Relaxed crystal structures

BaCuSe2 (P4/nmm), relaxed in r2SCAN+rVV10:
{"group": "P4/nmm", "origin": 2, "cell": {"a": 4.616, "c": 9.422}, "sites": [["Ba", "2c", 0.25, 0.25, 0.2998], ["Cu", "2c", 0.25, 0.25, 0.8977], ["Se", "2a", 0.75, 0.25, 0], ["Se", "2c", 0.25, 0.25, 0.6437]]}

BaCuSe2 (P21/c), relaxed in r2SCAN+rVV10:
{"group": "P2_1/c", "cell": {"a": 10.396, "b": 4.378, "c": 8.721, "beta": 89.94}, "sites": [["Ba", "4e", 0.2283, 0.3083, 0.1292], ["Cu", "4e", 0.5002, 0.295, 0.3892], ["Se", "4e", 0.3757, 0.7812, 0.3666], ["Se", "4e", -0.0004, 0.1624, 0.8859]]}

BaCuSe2 (P4/nmm), relaxed in HSEsol:
{"group": "P4/nmm", "origin": 2, "cell": {"a": 4.546, "c": 9.531}, "sites": [["Ba", "2c", 0.25, 0.25, 0.3046], ["Cu", "2c", 0.25, 0.25, 0.8913], ["Se", "2a", 0.75, 0.25, 0], ["Se", "2c", 0.25, 0.25, 0.6419]]}

BaCuSe2 (P21/c), relaxed in HSEsol:
{"group": "P2_1/c", "cell": {"a": 10.411, "b": 4.33, "c": 8.632, "beta": 89.83}, "sites": [["Ba", "4e", 0.2268, 0.3044, 0.1295], ["Cu", "4e", 0.4995, 0.2769, 0.3817], ["Se", "4e", 0.3731, 0.769, 0.3715], ["Se", "4e", -0.0003, 0.1622, 0.8863]]}

Cu2ZnSiSe3S (Cm), relaxed in r2SCAN+rVV10:
{"group": "Cm", "cell": {"a": 7.639, "b": 7.698, "c": 6.628, "beta": 124.81}, "sites": [["Cu", "4b", 0, 0.2351, 0], ["Zn", "2a", 0.4853, 0, 0.4798], ["Si", "2a", 0.9987, 0, 0.4819], ["Se", "2a", 0.6315, 0, 0.2297], ["Se", "4b", 0.12, 0.2377, 0.7366], ["S", "2a", 0.1083, 0, 0.2442]]}

Li2Cu2ZrSe4 (C2/m), relaxed in r2SCAN+rVV10:
{"group": "C2/m", "cell": {"a": 14.154, "b": 3.803, "c": 7.302, "beta": 119.18}, "sites": [["Li", "4i", 0.1495, 0, 0.5301], ["Cu", "4i", 0.3182, 0, 0.014], ["Zr", "2a", 0, 0, 0], ["Se", "4i", 0.2215, 0, 0.2264], ["Se", "4i", 0.4941, 0, 0.7325]]}
